Relaxed surfaces of CsY21B28Cl14 (P-3)

Miller indices refer to the conventional cell with roughly a = 8.9 Å, c = 17.0 Å. A slab's termination, or an adsorbate's site, needn't be the most stable one. Unless it was free, the lattice is the bulk crystal's, which may come from another functional.

A (0001) slab (56 B, 28 Cl, 2 Cs and 42 Y atoms), relaxed in r2SCAN+rVV10:
128
Lattice="8.9831 0 0 0 15.5593 0 0 0 33.2411" pbc="T T F"
Cs 8.98 15.556 8.355
Cl 3.845 0.738 10.997
Cl 0.646 1.857 10.986
Cl 6.423 2.949 10.999
Cl 3.207 4.064 11.012
Cl -0.001 5.176 11.014
Cl 5.775 6.292 11.014
Cl 2.566 7.408 11.016
Cl 8.341 8.523 11.015
Cl 5.133 9.638 11.015
Cl 1.922 10.754 11.013
Cl 7.703 11.871 11
Cl 4.492 12.977 11.01
Cl 1.291 14.074 10.987
Cl 7.047 15.189 10.985
Y 8.982 0 12.913
Y 5.77 1.115 12.901
Y 2.573 2.221 12.9
Y 8.336 3.335 12.899
Y 5.134 4.442 12.886
Y 1.926 5.554 12.885
Y 7.7 6.668 12.883
Y 4.493 7.78 12.882
Y 1.284 8.892 12.883
Y 7.059 10.005 12.884
Y 3.85 11.116 12.887
Y 0.639 12.222 12.899
Y 6.415 13.332 12.9
Y 3.215 14.451 12.902
B 1.924 0.37 14.678
B 3.85 0.741 14.708
B 7.698 1.481 14.677
B 0.641 1.852 14.704
B 4.492 2.594 14.678
B 6.415 2.963 14.706
B 1.284 3.705 14.675
B 3.209 4.074 14.707
B 7.058 4.817 14.674
B 0 5.186 14.706
B 3.852 5.927 14.672
B 5.775 6.297 14.704
B 0.643 7.039 14.671
B 2.568 7.409 14.705
B 6.418 8.151 14.672
B 8.342 8.521 14.704
B 3.21 9.261 14.672
B 5.133 9.632 14.705
B 0 10.372 14.674
B 1.925 10.744 14.706
B 5.774 11.483 14.675
B 7.699 11.855 14.706
B 2.567 12.596 14.676
B 4.491 12.967 14.709
B 8.341 13.707 14.677
B 1.283 14.078 14.704
B 5.134 14.818 14.679
B 7.057 15.189 14.704
Y 8.982 0 16.624
Y 5.773 1.111 16.624
Y 2.566 2.222 16.623
Y 8.341 3.334 16.622
Y 5.133 4.445 16.619
Y 1.926 5.557 16.618
Y 7.701 6.669 16.617
Y 4.493 7.78 16.617
Y 1.285 8.891 16.617
Y 7.059 10.003 16.618
Y 3.85 11.114 16.62
Y 0.641 12.225 16.621
Y 6.416 13.336 16.624
Y 3.207 14.448 16.625
B 1.924 0.371 18.536
B 7.699 1.482 18.537
B 4.491 2.593 18.535
B 1.283 3.705 18.535
B 7.06 4.817 18.535
B 3.851 5.928 18.537
B 0.642 7.039 18.533
B 6.418 8.15 18.537
B 3.209 9.261 18.537
B 0.001 10.372 18.532
B 5.776 11.484 18.535
B 2.566 12.595 18.535
B 8.341 13.706 18.536
B 5.133 14.818 18.537
B 3.849 0.741 18.57
B 0.64 1.853 18.569
B 6.417 2.963 18.567
B 3.208 4.075 18.567
B 0 5.185 18.563
B 5.777 6.298 18.564
B 2.567 7.41 18.563
B 8.341 8.521 18.563
B 5.134 9.632 18.564
B 1.924 10.743 18.566
B 7.7 11.856 18.566
B 4.491 12.967 18.567
B 1.282 14.078 18.569
B 7.057 15.188 18.569
Y 5.138 4.444 20.342
Y 1.919 5.559 20.341
Y 7.705 6.664 20.341
Y 4.493 7.78 20.329
Y 1.277 8.888 20.339
Y 7.06 10.007 20.341
Y 3.853 11.117 20.342
Y 8.981 0 20.359
Y 5.775 1.112 20.358
Y 2.565 2.225 20.356
Y 8.34 3.337 20.355
Y 0.641 12.223 20.354
Y 6.416 13.334 20.357
Y 3.207 14.447 20.358
Cl 1.926 0.372 22.225
Cl 7.7 1.488 22.227
Cl 4.492 2.604 22.227
Cl 1.284 3.716 22.229
Cl 7.052 4.83 22.242
Cl 0.647 7.042 22.244
Cl -0.001 10.362 22.231
Cl 5.772 11.468 22.241
Cl 2.569 12.585 22.228
Cl 8.341 13.701 22.226
Cl 5.134 14.816 22.226
Cl 3.846 5.922 22.255
Cl 6.428 8.15 22.256
Cl 3.201 9.264 22.255
Cs 4.495 7.783 24.886

A (10-10) slab (56 B, 28 Cl, 2 Cs and 42 Y atoms), relaxed in r2SCAN+rVV10 with the first 64 atoms held:
128
Lattice="8.9831 0 0 0 16.8611 0 0 0 32.6745" pbc="T T F"
B 3.85 6.488 12.636
B 3.85 10.348 12.636
Cl 3.848 14.047 12.641
Y 1.924 4.705 13.011
Y 1.925 8.431 13.006
Y 1.92 12.157 13.007
Cl 0 2.829 13.376
B 0 6.519 13.376
B 0 10.371 13.376
B 7.058 6.489 13.746
B 7.059 10.345 13.747
Cl 7.056 14.04 13.745
Y 5.131 4.704 14.122
Y 5.133 8.43 14.118
Y 5.137 12.156 14.12
Cl 3.209 2.821 14.485
B 3.208 6.516 14.488
B 3.209 10.372 14.487
B 1.283 6.489 14.859
B 1.283 10.345 14.858
Cl 1.283 14.04 14.861
Y 8.338 4.705 15.226
Y 8.341 8.431 15.228
Y 8.343 12.157 15.224
Cl 6.419 2.821 15.601
B 6.416 6.516 15.599
B 6.417 10.372 15.6
B 4.492 6.49 15.97
B 4.492 10.343 15.97
Cl 4.492 14.032 15.97
Y 2.572 4.704 16.339
Y 2.567 8.43 16.34
Y 2.567 12.156 16.335
Cl 0.644 2.814 16.705
B 0.642 6.513 16.71
B 0.641 10.373 16.71
B 7.699 6.488 17.081
B 7.699 10.348 17.08
Cl 7.696 14.047 17.076
Y 5.772 4.704 17.447
Y 5.775 8.43 17.451
Y 5.77 12.156 17.453
Cl 3.847 2.821 17.823
B 3.85 6.516 17.822
B 3.849 10.372 17.822
B 1.926 6.488 18.192
B 1.926 10.348 18.192
Cl 1.931 14.047 18.191
Cs 0 0 18.563
Y 0 4.715 18.563
Y 0 8.431 18.563
Y 0 12.147 18.563
Cl 7.052 2.814 18.934
B 7.057 6.513 18.934
B 7.057 10.373 18.934
B 5.134 6.489 19.304
B 5.133 10.345 19.304
Cl 5.136 14.04 19.303
Y 3.213 4.705 19.672
Y 3.209 8.431 19.674
Y 3.211 12.157 19.678
Cl 1.287 2.814 20.049
B 1.284 6.513 20.045
B 1.284 10.373 20.045
Cl 0.176 12.216 6.972
Y 7.129 11.23 8.401
Cl 3.18 13.955 8.898
Y 1.347 11.98 9.401
Cl 8.253 3.158 9.496
Y 1.159 5.028 9.466
B 5.055 6.454 9.522
B 5.008 10.38 9.46
B 3.432 6.456 9.617
Y 1.286 8.425 9.629
Cl 6.653 13.697 9.597
B 3.415 10.355 9.705
B 8.404 10.429 10.245
B 8.323 6.581 10.301
B 6.485 6.505 10.438
B 6.368 10.374 10.596
Y 4.519 12.368 10.69
Cs 4.243 16.751 10.718
Cl 2.427 2.876 10.751
Y 4.477 4.588 10.875
Y 4.523 8.417 10.867
B 2.582 6.531 11.2
B 2.529 10.37 11.233
Cl 0.738 13.931 11.209
B 0.593 6.489 11.572
B 0.647 10.323 11.561
Y 7.707 4.65 11.82
Y 7.724 12.201 11.831
Y 7.678 8.455 11.885
Cl 5.813 2.641 12.138
B 5.788 6.477 12.304
B 5.774 10.402 12.308
B 8.311 6.447 20.373
B 8.314 10.385 20.367
Cl 8.29 14.168 20.543
Y 6.42 8.4 20.723
Y 6.371 4.693 20.862
Y 6.382 12.184 20.886
B 4.511 10.358 21.138
B 4.488 6.564 21.158
Cl 4.361 3.004 21.517
B 2.532 6.492 21.47
B 2.577 10.305 21.486
Y 0.637 8.414 21.732
Y 0.636 12.26 21.845
Cl 2.732 13.91 21.931
Y 0.618 4.592 21.982
B 7.688 6.565 22.144
B 7.667 10.286 22.124
B 5.801 10.127 22.431
B 5.823 6.52 22.518
Cl 7.515 3.046 22.856
Y 3.811 8.394 23.048
B 1.691 10.387 23.027
B 1.712 6.561 23.051
B 0.08 10.32 23.168
Y 3.964 11.823 23.206
Cl 5.955 13.563 23.251
Y 3.733 4.947 23.361
B 0.035 6.603 23.391
Cl 1.896 3.092 23.856
Y 7.244 8.637 24.023
Y 7.052 5.228 24.318
Cl 4.958 4.495 25.744

A (21-31) slab (112 B, 56 Cl, 4 Cs and 84 Y atoms), relaxed in r2SCAN+rVV10 with the first 96 atoms held:
256
Lattice="19.1048 0 0 8.545 21.2925 0 0 0 27.9991" pbc="T T F"
B 4.846 8.359 11.915
Y 7.714 15.461 11.912
B 24.315 16.39 11.946
Y 21.449 9.281 11.954
B 10.965 4.897 12.081
Y 8.345 5.763 12.138
Cl 11.186 12.855 12.142
Cl 14.048 19.954 12.138
B 5.728 6.63 12.195
Y 14.351 2.239 12.325
B 20.026 16.429 12.328
Cs 10.657 20.445 12.345
B 11.848 3.168 12.361
Y 17.523 17.358 12.364
Cl 20.688 6.742 12.547
B 7.041 12.967 12.494
Y 23.528 13.834 12.551
B 20.909 14.701 12.608
Cl 26.37 20.935 12.551
B 7.559 3.208 12.744
Y 10.425 10.317 12.735
Y 5.055 4.137 12.777
B 7.923 11.239 12.774
B 22.225 21.038 12.908
Y 11.061 0.613 12.966
B 8.442 1.479 13.024
Cl 13.9 7.704 12.965
Cl 16.759 14.811 12.959
B 22.746 11.281 13.156
Y 20.24 12.201 13.187
Y 25.601 18.381 13.155
B 23.108 19.312 13.188
B 9.757 7.818 13.322
Cl 4.293 1.592 13.383
Y 7.139 8.684 13.379
B 4.52 9.551 13.438
Cl 9.976 15.779 13.381
Y 13.142 5.168 13.57
B 10.638 6.088 13.602
B 18.822 19.351 13.57
Y 16.319 20.273 13.61
B 24.941 15.887 13.735
Cl 16.608 2.552 13.796
Cl 19.489 9.666 13.79
Y 22.321 16.755 13.793
B 19.702 17.623 13.851
B 6.354 6.129 13.983
Y 3.851 7.05 14.016
Y 9.219 13.237 13.976
B 6.716 14.159 14.016
B 12.473 2.666 14.148
Y 9.854 3.534 14.207
Cl 12.7 10.626 14.203
Cl 15.561 17.73 14.205
B 7.236 4.4 14.264
Y 15.857 0.016 14.399
B 13.352 0.937 14.43
B 21.535 14.198 14.398
Y 19.042 15.128 14.431
Cl 3.093 4.513 14.621
B 8.551 10.738 14.562
Y 5.932 11.605 14.62
Cl 8.779 18.699 14.627
B 22.418 12.472 14.678
B 9.07 0.979 14.812
Y 11.938 8.081 14.809
B 9.434 9.01 14.842
Y 6.568 1.901 14.851
Cl 15.41 5.475 15.039
Cl 18.272 12.574 15.035
B 23.734 18.809 14.978
Y 21.114 19.676 15.035
B 18.497 20.543 15.092
B 5.145 9.049 15.225
Cs 14.881 13.065 15.241
Y 8.015 16.152 15.222
Y 21.747 9.978 15.261
B 24.617 17.081 15.257
B 11.265 5.587 15.391
Y 8.648 6.454 15.448
Cl 11.49 13.555 15.448
Cl 14.352 20.655 15.444
B 6.028 7.321 15.505
Y 14.649 2.937 15.632
B 20.328 17.12 15.64
B 12.147 3.859 15.671
Y 17.824 18.049 15.674
B 7.344 13.658 15.805
Cl 18.124 0.324 15.861
Cl 20.983 7.431 15.856
Y 23.83 14.525 15.862
B 21.211 15.391 15.92
B 7.865 3.901 16.053
Y 5.36 4.821 16.084
Y 10.72 11.001 16.051
B 8.227 11.932 16.084
Cl 20.419 10.75 6.946
Y 6.649 0.678 7.991
Cl 14.621 3.884 7.954
Cl 14.136 19.51 8.093
Cl 10.494 11.945 8.293
Y 21.685 8.853 8.372
Cl 20.683 6.306 8.529
Y 7.018 14.532 8.487
Y 20.663 18.318 8.481
B 17.262 20.773 8.699
Y 17.595 16.654 8.792
B 18.036 19.357 8.818
Y 13.761 1.5 8.89
Y 8.185 5.111 8.864
B 24.036 15.943 8.938
B 23.193 17.326 8.911
Cl 25.934 20.236 8.884
Cl 16.796 14.14 8.983
B 4.729 7.6 9.097
Y 5.054 3.574 9.243
B 5.515 6.209 9.22
Y 23.186 13.107 9.168
B 10.698 4.086 9.332
Cs 17.138 6.263 9.315
Y 9.791 9.584 9.251
B 19.917 15.731 9.345
Cl 4.234 0.98 9.372
B 11.519 2.713 9.395
Cl 13.547 7.12 9.362
Y 20.138 11.65 9.508
B 6.739 12.238 9.511
Cl 9.369 15.177 9.544
B 7.283 2.521 9.609
B 20.651 14.227 9.604
Y 10.857 0.009 9.706
B 7.547 10.77 9.777
Y 25.395 17.835 9.816
B 21.859 20.258 9.828
B 8.2 0.696 9.898
Cl 19.386 9.011 9.942
B 22.777 18.622 9.983
Y 12.968 4.633 10.074
Y 6.924 8.117 10.064
B 22.419 10.584 10.063
Cl 16.118 1.877 10.196
B 9.377 7.047 10.219
Y 15.924 19.468 10.232
B 4.215 8.843 10.269
B 18.599 18.632 10.344
B 10.304 5.404 10.378
B 24.66 15.216 10.503
Cl 15.446 16.858 10.508
Cl 12.132 9.966 10.591
Y 9.003 12.621 10.581
Y 22.05 16.056 10.626
B 19.434 16.963 10.618
B 6.097 5.457 10.726
Y 3.437 6.286 10.669
B 6.406 13.485 10.776
B 12.219 2.064 10.913
Cl 2.889 3.674 10.948
Y 9.499 2.783 10.98
B 6.974 3.713 10.979
Y 24.132 20.62 10.971
B 21.264 13.536 11.129
Y 18.66 14.4 11.065
B 13.097 0.183 11.18
Cl 8.55 18.01 11.241
B 8.268 10.159 11.314
Y 11.644 7.41 11.387
Y 5.578 10.901 11.361
Cl 18.134 11.769 11.385
B 22.141 11.777 11.385
Y 6.243 1.215 11.458
B 8.799 0.261 11.557
B 9.159 8.256 11.583
Cl 15.143 4.8 11.666
B 23.49 18.137 11.688
Y 20.817 18.976 11.776
B 18.207 19.841 11.841
B 13.97 0.45 16.156
Y 11.36 1.314 16.22
B 8.684 2.151 16.314
B 23.006 12.027 16.417
Cl 17.057 15.484 16.37
B 23.377 20.029 16.443
B 10.036 8.515 16.615
Cl 14.106 8.513 16.612
Y 7.487 9.387 16.642
Y 20.545 12.887 16.615
Y 25.95 19.083 16.558
Cl 4.546 2.28 16.744
B 4.796 10.127 16.683
Cs 17.7 7.59 16.758
B 19.082 20.108 16.817
Y 13.486 5.873 16.915
B 10.918 6.759 16.871
Cl 10.147 16.617 17.05
B 25.203 16.575 17.024
Y 22.682 17.51 17.016
Y 16.58 20.954 17.029
B 19.961 18.225 17.086
B 6.668 6.805 17.224
Y 9.637 14.007 17.345
B 6.971 14.828 17.276
B 12.742 3.329 17.377
Y 10.128 4.238 17.378
Y 4.083 7.669 17.409
Cl 19.982 10.306 17.364
Cl 16.752 3.452 17.488
B 7.517 5.07 17.496
B 21.879 14.887 17.616
B 13.582 1.661 17.65
B 8.853 11.435 17.741
Y 16.273 0.828 17.768
B 22.8 13.245 17.783
Cl 16.099 18.406 17.818
B 9.749 9.707 17.939
Y 6.132 12.165 17.937
B 9.403 1.669 18.011
Cl 12.785 11.271 17.996
Y 19.176 15.635 18.013
B 23.978 19.598 18.101
B 10.322 0.039 18.166
Y 6.764 2.443 18.194
B 5.512 9.516 18.236
Y 21.322 20.288 18.284
B 11.523 6.067 18.402
B 24.886 17.76 18.395
Cl 3.699 5.121 18.455
B 6.33 8.047 18.494
Y 12.035 8.648 18.479
B 20.664 17.577 18.585
B 12.266 4.565 18.668
Y 22.374 10.703 18.732
Cl 18.771 13.135 18.688
B 21.476 16.203 18.657
Cl 8.803 19.283 18.726
Y 8.989 7.191 18.834
B 7.549 14.067 18.777
Y 8.013 16.704 18.774
B 8.328 12.676 18.889
Cl 15.439 6.183 18.98
B 8.979 2.959 19.081
B 8.135 4.341 19.057
Y 23.982 15.174 19.138
Y 18.424 18.817 19.131
Cl 6.33 0.05 19.169
B 14.146 0.939 19.176
Y 14.571 3.628 19.191
B 23.457 20.814 19.286
Cl 11.429 13.964 19.448
Y 11.514 1.975 19.517
Y 6.054 5.752 19.513
Cl 21.571 8.331 19.625
Y 10.521 11.459 19.627
Cl 17.997 0.789 19.95
Y 25.513 19.609 20.026
Cl 17.688 16.489 20.148
Cl 11.767 9.536 21.032

A (20-21) slab (84 B, 42 Cl, 3 Cs and 63 Y atoms), relaxed in r2SCAN+rVV10 with the first 72 atoms held:
192
Lattice="8.9831 0 0 4.4916 34.6079 0 0 0 27.9342" pbc="T T F"
B 7.699 26.846 11.867
Cl 7.052 19.088 11.98
Y 8.983 21.024 12.046
B 4.492 9.523 12.054
Y 6.412 11.346 12.095
B 10.909 22.835 12.083
Cl 8.339 13.27 12.164
B 7.7 5.517 12.271
Y 9.625 7.465 12.34
B 2.567 9.414 12.409
Cl 1.927 1.665 12.524
Y 3.846 3.586 12.582
B 5.774 5.407 12.625
B 3.849 26.703 12.595
Y 5.77 28.524 12.637
Cl 7.696 30.451 12.695
B 7.057 22.693 12.811
Y 8.983 24.644 12.881
B 10.909 26.596 12.951
B 7.7 9.274 13.136
Cl 10.27 18.837 13.067
Y 3.213 20.765 13.125
Y 9.629 11.095 13.18
Cl 2.564 13.015 13.238
B 5.134 22.586 13.167
B 1.925 5.267 13.353
Y 3.85 7.216 13.422
B 5.775 9.164 13.491
Cl 5.135 1.411 13.598
Y 7.063 3.335 13.667
B 8.983 5.158 13.708
B 7.057 26.453 13.679
Y 8.983 28.265 13.716
Cl 10.914 30.201 13.782
B 10.267 22.443 13.894
Y 3.209 24.395 13.964
B 5.133 26.343 14.033
Cl 4.492 18.603 14.149
B 1.925 9.024 14.221
Y 6.416 20.513 14.214
Y 3.852 10.847 14.255
Cl 5.774 12.764 14.325
B 8.342 22.335 14.25
B 5.133 5.014 14.435
Y 7.058 6.965 14.505
B 8.983 8.912 14.574
Cl 8.339 1.166 14.689
Y 1.28 3.086 14.747
B 3.207 4.907 14.79
B 10.267 26.204 14.762
Y 12.195 28.024 14.805
Cs 8.983 32.859 14.776
Cl 5.136 29.944 14.863
B 4.492 22.198 14.978
Y 6.416 24.145 15.047
B 8.341 26.096 15.118
Cl 7.701 18.346 15.227
B 5.133 8.775 15.302
Y 7.059 10.597 15.338
Y 9.623 20.263 15.297
B 11.55 22.086 15.332
Cl 8.983 12.507 15.404
B 8.342 4.767 15.519
Y 1.283 6.716 15.588
B 3.208 8.667 15.658
Cl 2.561 0.91 15.771
Y 4.492 2.845 15.836
B 4.492 25.953 15.844
B 6.417 4.657 15.873
Y 6.412 27.775 15.885
Cl 8.339 29.7 15.954
B 7.7 21.946 16.061
Cl 7.874 12.58 7.403
Cl 6.92 3.122 7.722
Y 8.722 4.945 8.171
Cl 6.274 20.332 8.277
Y 5.841 11.235 8.494
Y 5.082 25.522 8.606
Cl 1.276 2.814 8.746
Y 8.217 22.077 8.719
Cl 6.884 30.977 8.693
B 7.302 27.427 8.945
B 8.903 27.478 8.855
Y 8.873 8.267 9.131
B 3.125 23.583 9.057
Y 5.186 28.964 9.062
B 10.504 23.453 9.165
Y 3.206 4.65 9.273
B 3.708 10.131 9.295
B 6.987 6.269 9.396
B 2.113 10.038 9.525
Cl 9.479 19.725 9.475
Cl 1.8 13.774 9.637
B 12.191 27.333 9.57
B 5.337 6.137 9.703
Y 9.015 11.741 9.719
Y 8.372 25.264 9.669
B 10.332 27.348 9.712
B 6.357 23.564 9.813
Y 11.562 21.38 9.904
B 4.521 23.389 10.047
Cl 4.312 2.323 10.114
Y 3.237 7.859 10.126
B 7.105 10.038 10.115
B 1.174 6.031 10.237
Cl 5.388 13.324 10.2
Y 6.414 3.986 10.337
Y 8.356 29.365 10.288
Cl 10.361 31.033 10.316
B 5.073 9.879 10.414
B 6.469 27.199 10.503
B 8.346 5.904 10.574
B 9.655 23.16 10.712
Cl 3.883 19.232 10.784
Y 11.507 25.2 10.804
B 4.436 27.052 10.822
Y 5.781 21.254 10.862
Y 3.226 11.809 10.959
Cs 9.086 16.418 10.995
B 10.233 9.766 11.053
B 7.648 23.052 11.061
Cl 4.624 30.576 11.197
B 4.559 5.738 11.254
Y 6.417 7.773 11.328
Cl 7.706 1.885 11.357
Y 0.652 3.812 11.433
B 8.345 9.64 11.377
B 9.574 26.968 11.546
Y 11.538 28.856 11.452
B 2.534 5.614 11.575
B 3.853 22.914 11.761
Y 5.772 24.92 11.864
Y 9.625 23.869 16.06
B 11.547 25.872 16.166
B 8.375 8.57 16.345
B 5.821 21.812 16.381
Y 10.252 10.362 16.49
Y 3.86 19.939 16.463
B 2.563 4.542 16.553
Y 4.492 6.412 16.609
Cl 3.19 12.333 16.577
B 6.351 8.447 16.674
Cl 10.794 18.186 16.733
B 0.683 4.421 16.88
B 7.749 25.737 16.871
Y 7.691 2.355 16.978
B 10.965 21.733 17.103
Y 3.89 23.585 17.123
Y 9.619 27.531 17.065
Cl 11.509 29.543 17.131
B 5.742 25.621 17.214
B 2.568 8.281 17.349
B 8.923 21.583 17.423
B 5.838 4.303 17.513
Y 4.489 10.159 17.551
Y 7.052 19.491 17.592
Cl 5.511 0.844 17.683
B 9.738 8.161 17.693
Cl 5.036 17.753 17.719
B 3.803 4.144 17.816
Y 7.673 6.321 17.8
Cl 6.581 11.889 17.824
B 10.876 25.392 17.877
Y 3.837 27.416 18.042
B 9.04 25.215 18.11
Y 1.89 2.414 18.225
B 5.583 8.041 18.238
B 5.066 21.434 18.216
Cl 0.121 0.44 18.262
Y 7.023 23.518 18.253
B 8.795 4.143 18.395
B 3.203 21.448 18.357
Cl 5.939 29.013 18.459
B 7.201 4.047 18.626
B 3.928 7.92 18.555
Y 7.711 9.514 18.645
Cs 4.622 14.578 18.632
Y 2.045 5.922 18.804
Y 10.185 19.833 18.847
B 4.89 25.33 18.756
B 3.287 25.2 18.868
B 8.092 21.367 18.998
B 6.491 21.316 19.089
Cl 9.6 11.409 19.184
Cl 8.498 17.779 19.217
Y 7.184 26.711 19.218
Y 10.312 23.263 19.323
Y 5.068 2.947 19.431
Y 2.186 9.264 19.715
Cl 9.166 28.404 19.667
Cl 3.941 11.241 20.122
Cl 3.019 1.694 20.578
